Relaxed surfaces of Mn2LiGa (Fm-3m)

Miller indices refer to the conventional cell with roughly a = 6.1 Å. A slab's termination, or an adsorbate's site, needn't be the most stable one. Unless it was free, the lattice is the bulk crystal's, which may come from another functional.

A (110) slab (5 Ga, 5 Li and 10 Mn atoms), relaxed in r2SCAN:
20
Lattice="4.3277 0 0 0 6.1202 0 0 0 22.9353" pbc="T T F"
Li 0 3.06 6.677
Ga 0 0 6.974
Mn 2.164 1.365 7.304
Mn 2.164 4.755 7.304
Mn 0 1.544 9.203
Mn 0 4.576 9.203
Ga 2.164 3.06 9.295
Li 2.164 0 9.481
Ga 0 0 11.468
Mn 2.164 1.567 11.468
Li 0 3.06 11.468
Mn 2.164 4.553 11.468
Li 2.164 0 13.454
Ga 2.164 3.06 13.64
Mn 0 1.544 13.732
Mn 0 4.576 13.732
Mn 2.164 1.365 15.631
Mn 2.164 4.755 15.631
Ga 0 0 15.962
Li 0 3.06 16.259

A (111) slab (3 Ga, 3 Li and 6 Mn atoms, net moment 0.5 μB), relaxed in r2SCAN with the first 4 atoms held:
12
Lattice="4.3277 0 0 -2.1638 3.7479 0 0 0 23.9972" pbc="T T F"
Li 2.164 1.249 10.674
Mn 0 0 11.557
Ga 0 2.499 12.44
Mn 2.164 1.249 13.324
Li 0 2.499 6.915
Mn 2.164 1.249 8.207
Ga 0 0 8.743
Mn 0 2.499 9.666
Li 0 0 14.157
Mn 0 2.499 15.215
Ga 2.164 1.249 16.009
Mn 0 0 16.687

A (100) slab (4 Ga, 4 Li and 8 Mn atoms), relaxed in r2SCAN with the first 8 atoms held:
16
Lattice="4.3277 0 0 0 4.3277 0 0 0 24.9904" pbc="T T F"
Ga 0 0 10.2
Li 2.164 2.164 10.2
Mn 2.164 0 11.73
Mn 0 2.164 11.73
Li 0 0 13.26
Ga 2.164 2.164 13.26
Mn 2.164 0 14.79
Mn 0 2.164 14.79
Li 0 0 6.729
Ga 2.164 2.164 7.27
Mn 2.164 0 8.673
Mn 0 2.164 8.672
Ga 0 0 16.342
Li 2.164 2.164 16.346
Mn 2.164 0 17.937
Mn 0 2.164 17.938

A (331) slab (16 Ga, 16 Li and 32 Mn atoms), relaxed in r2SCAN:
64
Lattice="4.3277 0 0 0 18.8638 0 0 0 25.5126" pbc="T T F"
Li 0 3.252 7.04
Ga 0 0.051 7.667
Mn 2.164 1.422 7.69
Li 2.164 6.294 7.699
Mn 0 10.611 7.719
Ga 2.164 9.172 7.765
Li 0 15.853 8.141
Mn 2.164 17.634 8.228
Mn 0 7.896 8.436
Mn 2.164 14.221 8.988
Ga 2.164 3.651 9.061
Mn 0 5.16 9.113
Ga 0 12.839 9.154
Mn 2.164 11.35 9.427
Mn 0 2.128 9.484
Li 2.164 0.606 10.046
Li 0 9.877 10.179
Mn 0 17.88 10.164
Mn 2.164 8.331 10.272
Ga 2.164 16.371 10.492
Ga 0 7.007 10.905
Mn 0 14.853 10.864
Mn 2.164 5.5 10.953
Li 2.164 13.263 11.33
Li 0 4.016 11.461
Mn 2.164 2.566 11.653
Mn 0 11.907 11.733
Ga 0 1.018 11.992
Ga 2.164 10.397 12.054
Mn 2.164 18.356 12.265
Mn 0 8.982 12.611
Li 0 16.869 12.69
Li 2.164 7.457 12.821
Mn 2.164 15.344 12.9
Mn 0 5.97 13.246
Ga 2.164 4.445 13.518
Ga 0 13.929 13.457
Mn 2.164 12.419 13.779
Mn 0 2.896 13.857
Li 2.164 1.446 14.049
Li 0 11.063 14.181
Mn 2.164 9.473 14.647
Ga 2.164 17.319 14.606
Mn 0 18.826 14.557
Ga 0 7.955 15.019
Mn 0 15.995 15.239
Mn 2.164 6.446 15.347
Li 2.164 14.449 15.332
Li 0 4.857 15.464
Mn 2.164 3.335 16.026
Mn 0 12.976 16.084
Mn 2.164 0.303 16.398
Ga 0 1.811 16.45
Ga 2.164 11.486 16.357
Mn 0 10.105 16.523
Mn 2.164 16.43 17.075
Mn 0 6.692 17.283
Li 2.164 8.472 17.37
Ga 0 15.154 17.746
Mn 0 4.04 17.821
Ga 2.164 5.411 17.844
Mn 2.164 13.715 17.792
Li 0 18.032 17.811
Li 2.164 2.21 18.471

A (221) slab (10 Ga, 10 Li and 20 Mn atoms), relaxed in r2SCAN with the first 14 atoms held:
40
Lattice="4.3277 0 0 0 12.983 0 0 0 24.4804" pbc="T T F"
Li 0 4.328 10.71
Ga 2.164 10.819 10.71
Mn 2.164 2.885 11.22
Mn 0 9.377 11.22
Ga 0 1.443 11.73
Li 2.164 7.934 11.73
Mn 2.164 0 12.24
Mn 0 6.491 12.24
Ga 2.164 5.049 12.75
Li 0 11.54 12.75
Mn 0 3.606 13.26
Mn 2.164 10.098 13.26
Li 2.164 2.164 13.77
Ga 0 8.655 13.77
Mn 2.164 1.273 7.3
Li 2.164 6.634 7.499
Ga 0 12.826 7.531
Li 0 9.925 8.017
Mn 0 4.915 8.331
Mn 2.164 11.638 8.261
Ga 2.164 3.593 8.581
Mn 0 2.147 9.006
Mn 2.164 8.736 9.286
Ga 0 7.279 9.52
Li 2.164 0.762 9.802
Mn 2.164 5.813 10.079
Mn 0 12.202 10.136
Mn 2.164 7.272 14.345
Mn 0 0.678 14.401
Li 0 5.729 14.678
Ga 2.164 12.196 14.961
Mn 0 10.739 15.194
Mn 2.164 4.344 15.474
Ga 0 2.899 15.899
Mn 2.164 1.577 16.149
Mn 0 7.835 16.219
Li 2.164 9.548 16.46
Ga 2.164 6.647 16.95
Li 0 12.84 16.981
Mn 0 5.218 17.18

A (210) slab (16 Ga, 16 Li and 32 Mn atoms, net moment 0.1 μB), relaxed in r2SCAN:
64
Lattice="6.1202 0 0 0 13.6853 0 0 0 25.2282" pbc="T T F"
Li 3.058 13.465 7.149
Mn 1.426 2.185 7.358
Mn 4.689 2.184 7.357
Li 6.118 7.215 7.488
Ga 6.118 13.684 7.494
Ga 3.059 6.687 8.056
Mn 1.416 4.764 8.4
Mn 4.702 4.763 8.4
Li 3.058 9.395 8.493
Mn 1.371 11.736 8.616
Mn 4.745 11.735 8.614
Ga 6.119 9.554 9.041
Ga 3.059 2.856 9.293
Li 6.118 2.792 9.449
Mn 1.568 0.648 9.67
Mn 4.549 0.648 9.67
Mn 1.476 7.573 9.923
Mn 4.641 7.574 9.923
Ga 6.118 5.448 10.542
Li 3.059 5.465 10.499
Ga 3.059 12.362 10.563
Li 6.118 12.363 10.724
Mn 1.608 10.227 11.062
Mn 4.509 10.227 11.062
Mn 1.539 3.461 11.384
Mn 4.578 3.461 11.384
Li 3.059 1.311 11.791
Ga 6.118 1.319 11.792
Ga 3.058 8.236 12.032
Li 6.119 8.305 12.008
Mn 1.518 6.158 12.557
Mn 4.599 6.158 12.558
Mn 1.538 13.001 12.67
Mn 4.578 13.002 12.671
Li 3.059 10.855 13.22
Ga 6.119 10.923 13.197
Ga 3.058 4.155 13.436
Li 6.119 4.163 13.437
Mn 1.517 2.013 13.844
Mn 4.599 2.013 13.844
Mn 1.449 8.932 14.166
Mn 4.668 8.932 14.166
Li 3.058 6.796 14.504
Ga 3.058 0.026 14.687
Li 6.119 0.009 14.729
Ga 6.119 6.798 14.666
Mn 1.581 11.586 15.305
Mn 4.536 11.586 15.305
Mn 1.489 4.826 15.558
Mn 4.628 4.826 15.558
Li 3.058 2.682 15.779
Ga 6.119 2.618 15.935
Ga 3.059 9.606 16.188
Mn 1.685 7.424 16.614
Mn 4.431 7.424 16.612
Li 6.118 9.764 16.735
Mn 1.641 0.711 16.829
Mn 4.476 0.71 16.828
Ga 6.119 12.472 17.173
Ga 3.058 5.476 17.734
Li 3.058 11.945 17.74
Mn 1.629 3.29 17.871
Mn 4.486 3.289 17.871
Li 6.118 5.694 18.079
